Relaxed structures: CdTl4P4Se

A uniaxial stress strained CdTl4P4Se along [1-100]. Positive strain is tensile. Indices refer to the conventional cell of the ordered crystal (R3m). The atoms and the rest of the lattice relaxed, so that the only stress is the imposed one.

CdTl4P4Se (R3m), relaxed in BEEF-vdW (VASP):
{"group": "R3m", "cell": {"a": 4.366, "c": 53.738}, "sites": [["Cd", "3a", 0, 0, 0.9997], ["P", "3a", 0, 0, 0.0475], ["P", "3a", 0, 0, 0.2461], ["P", "3a", 0, 0, 0.447], ["P", "3a", 0, 0, 0.8465], ["Se", "3a", 0, 0, 0.6468], ["Tl", "3a", 0, 0, 0.1959], ["Tl", "3a", 0, 0, 0.3968], ["Tl", "3a", 0, 0, 0.5951], ["Tl", "3a", 0, 0, 0.7963]]}

CdTl4P4Se (R3m), +1.2% uniaxial strain along [1-100], relaxed in r2SCAN (VASP):
{"group": "Cm", "cell": {"a": 7.507, "b": 4.262, "c": 17.722, "beta": 98.51}, "sites": [["Cd", "2a", 0.001, 0, 0.0015], ["P", "2a", 0.0522, 0.5, 0.6586], ["P", "2a", 0.1527, 0, 0.4601], ["P", "2a", 0.253, 0.5, 0.2614], ["P", "2a", 0.4518, 0.5, 0.8571], ["Se", "2a", 0.3523, 0, 0.0601], ["Tl", "2a", 0.1041, 0.5, 0.8094], ["Tl", "2a", 0.2046, 0, 0.6111], ["Tl", "2a", 0.3048, 0.5, 0.4125], ["Tl", "2a", 0.4058, 0, 0.2154]]}

CdTl4P4Se (R3m), +1.2% uniaxial strain along [1-100], relaxed in PBEsol (VASP):
{"group": "Cm", "cell": {"a": 7.465, "b": 4.238, "c": 17.607, "beta": 98.53}, "sites": [["Cd", "2a", 0.001, 0, 0.0018], ["P", "2a", 0.0524, 0.5, 0.6589], ["P", "2a", 0.1527, 0, 0.4602], ["P", "2a", 0.2529, 0.5, 0.2613], ["P", "2a", 0.452, 0.5, 0.8575], ["Se", "2a", 0.3521, 0, 0.0594], ["Tl", "2a", 0.1043, 0.5, 0.8097], ["Tl", "2a", 0.2047, 0, 0.6111], ["Tl", "2a", 0.3049, 0.5, 0.4123], ["Tl", "2a", 0.4056, 0, 0.215]]}

CdTl4P4Se (R3m), +1.2% uniaxial strain along [1-100], relaxed in BEEF-vdW (VASP):
{"group": "Cm", "cell": {"a": 7.653, "b": 4.346, "c": 18.074, "beta": 98.5}, "sites": [["Cd", "2a", 0.0009, 0, 0.0013], ["P", "2a", 0.0523, 0.5, 0.659], ["P", "2a", 0.1528, 0, 0.4604], ["P", "2a", 0.2533, 0.5, 0.2615], ["P", "2a", 0.4519, 0.5, 0.8573], ["Se", "2a", 0.3522, 0, 0.0593], ["Tl", "2a", 0.1041, 0.5, 0.8097], ["Tl", "2a", 0.2044, 0, 0.6113], ["Tl", "2a", 0.3047, 0.5, 0.4125], ["Tl", "2a", 0.4058, 0, 0.2149]]}

CdTl4P4Se (R3m), +2.4% uniaxial strain along [1-100], relaxed in r2SCAN (VASP):
{"group": "Cm", "cell": {"a": 7.596, "b": 4.244, "c": 17.703, "beta": 98.98}, "sites": [["Cd", "2a", 0.0017, 0, 0.0018], ["P", "2a", 0.0516, 0.5, 0.6585], ["P", "2a", 0.152, 0, 0.4599], ["P", "2a", 0.2523, 0.5, 0.2611], ["P", "2a", 0.4512, 0.5, 0.8569], ["Se", "2a", 0.3515, 0, 0.0598], ["Tl", "2a", 0.1048, 0.5, 0.8097], ["Tl", "2a", 0.2052, 0, 0.6113], ["Tl", "2a", 0.3055, 0.5, 0.4126], ["Tl", "2a", 0.4066, 0, 0.2156]]}

CdTl4P4Se (R3m), +2.4% uniaxial strain along [1-100], relaxed in PBEsol (VASP):
{"group": "Cm", "cell": {"a": 7.553, "b": 4.219, "c": 17.584, "beta": 99.01}, "sites": [["Cd", "2a", 0.0018, 0, 0.0022], ["P", "2a", 0.0516, 0.5, 0.6587], ["P", "2a", 0.152, 0, 0.46], ["P", "2a", 0.2522, 0.5, 0.261], ["P", "2a", 0.4513, 0.5, 0.8574], ["Se", "2a", 0.3512, 0, 0.0592], ["Tl", "2a", 0.105, 0.5, 0.8099], ["Tl", "2a", 0.2053, 0, 0.6113], ["Tl", "2a", 0.3055, 0.5, 0.4124], ["Tl", "2a", 0.4065, 0, 0.2153]]}

CdTl4P4Se (R3m), +2.4% uniaxial strain along [1-100], relaxed in BEEF-vdW (VASP):
{"group": "Cm", "cell": {"a": 7.744, "b": 4.329, "c": 18.056, "beta": 98.94}, "sites": [["Cd", "2a", 0.0015, 0, 0.0016], ["P", "2a", 0.0517, 0.5, 0.6589], ["P", "2a", 0.1522, 0, 0.4602], ["P", "2a", 0.2527, 0.5, 0.2612], ["P", "2a", 0.4513, 0.5, 0.8572], ["Se", "2a", 0.3513, 0, 0.059], ["Tl", "2a", 0.1048, 0.5, 0.81], ["Tl", "2a", 0.2051, 0, 0.6114], ["Tl", "2a", 0.3053, 0.5, 0.4126], ["Tl", "2a", 0.4065, 0, 0.2151]]}

CdTl4P4Se (R3m), +3.6% uniaxial strain along [1-100], relaxed in r2SCAN (VASP):
{"group": "Cm", "cell": {"a": 7.685, "b": 4.228, "c": 17.679, "beta": 99.41}, "sites": [["Cd", "2a", 0.0024, 0, 0.002], ["P", "2a", 0.0511, 0.5, 0.6583], ["P", "2a", 0.1514, 0, 0.4597], ["P", "2a", 0.2517, 0.5, 0.2609], ["P", "2a", 0.4506, 0.5, 0.8568], ["Se", "2a", 0.3506, 0, 0.0595], ["Tl", "2a", 0.1053, 0.5, 0.8099], ["Tl", "2a", 0.206, 0, 0.6115], ["Tl", "2a", 0.306, 0.5, 0.4128], ["Tl", "2a", 0.4073, 0, 0.2158]]}

CdTl4P4Se (R3m), +3.6% uniaxial strain along [1-100], relaxed in PBEsol (VASP):
{"group": "Cm", "cell": {"a": 7.642, "b": 4.203, "c": 17.549, "beta": 99.48}, "sites": [["Cd", "2a", 0.0026, 0, 0.0027], ["P", "2a", 0.0508, 0.5, 0.6584], ["P", "2a", 0.151, 0, 0.4595], ["P", "2a", 0.2517, 0.5, 0.2604], ["P", "2a", 0.4507, 0.5, 0.8573], ["Se", "2a", 0.3505, 0, 0.059], ["Tl", "2a", 0.1056, 0.5, 0.8101], ["Tl", "2a", 0.2059, 0, 0.6112], ["Tl", "2a", 0.3058, 0.5, 0.4124], ["Tl", "2a", 0.4078, 0, 0.2159]]}

CdTl4P4Se (R3m), +3.6% uniaxial strain along [1-100], relaxed in BEEF-vdW (VASP):
{"group": "Cm", "cell": {"a": 7.835, "b": 4.313, "c": 18.029, "beta": 99.37}, "sites": [["Cd", "2a", 0.0021, 0, 0.002], ["P", "2a", 0.0512, 0.5, 0.6587], ["P", "2a", 0.1515, 0, 0.4599], ["P", "2a", 0.252, 0.5, 0.2609], ["P", "2a", 0.4509, 0.5, 0.8572], ["Se", "2a", 0.3505, 0, 0.0588], ["Tl", "2a", 0.1055, 0.5, 0.8102], ["Tl", "2a", 0.2057, 0, 0.6115], ["Tl", "2a", 0.3057, 0.5, 0.4126], ["Tl", "2a", 0.4073, 0, 0.2155]]}

CdTl4P4Se (R3m), +3.6% uniaxial strain along [1-100], other dimensions held, relaxed in r2SCAN (VASP):
{"group": "Cm", "cell": {"a": 7.685, "b": 4.283, "c": 17.749, "beta": 98.3}, "sites": [["Cd", "2a", 0.4984, 0.5, 0.998], ["P", "2a", 0.0501, 0, 0.1431], ["P", "2a", 0.2467, 0, 0.7391], ["P", "2a", 0.3481, 0.5, 0.5402], ["P", "2a", 0.449, 0, 0.3416], ["Se", "2a", 0.15, 0.5, 0.9406], ["Tl", "2a", 0.0915, 0.5, 0.7844], ["Tl", "2a", 0.1937, 0, 0.5872], ["Tl", "2a", 0.2944, 0.5, 0.3885], ["Tl", "2a", 0.3956, 0, 0.19]]}

CdTl4P4Se (R3m), +3.6% uniaxial strain along [1-100], other dimensions held, relaxed in PBEsol (VASP):
{"group": "Cm", "cell": {"a": 7.642, "b": 4.259, "c": 17.637, "beta": 98.3}, "sites": [["Cd", "2a", 0.4981, 0.5, 0.9975], ["P", "2a", 0.0501, 0, 0.1426], ["P", "2a", 0.2471, 0, 0.7394], ["P", "2a", 0.3483, 0.5, 0.5403], ["P", "2a", 0.4492, 0, 0.3414], ["Se", "2a", 0.15, 0.5, 0.9411], ["Tl", "2a", 0.0915, 0.5, 0.7844], ["Tl", "2a", 0.1937, 0, 0.5876], ["Tl", "2a", 0.2944, 0.5, 0.3887], ["Tl", "2a", 0.3952, 0, 0.1898]]}

CdTl4P4Se (R3m), +3.6% uniaxial strain along [1-100], other dimensions held, relaxed in BEEF-vdW (VASP):
{"group": "Cm", "cell": {"a": 7.835, "b": 4.366, "c": 18.102, "beta": 98.29}, "sites": [["Cd", "2a", 0.499, 0.5, 0.9982], ["P", "2a", 0.0499, 0, 0.1427], ["P", "2a", 0.2466, 0, 0.739], ["P", "2a", 0.3478, 0.5, 0.54], ["P", "2a", 0.4487, 0, 0.3412], ["Se", "2a", 0.1503, 0.5, 0.9413], ["Tl", "2a", 0.0918, 0.5, 0.7848], ["Tl", "2a", 0.1938, 0, 0.5874], ["Tl", "2a", 0.2944, 0.5, 0.3885], ["Tl", "2a", 0.3954, 0, 0.1897]]}
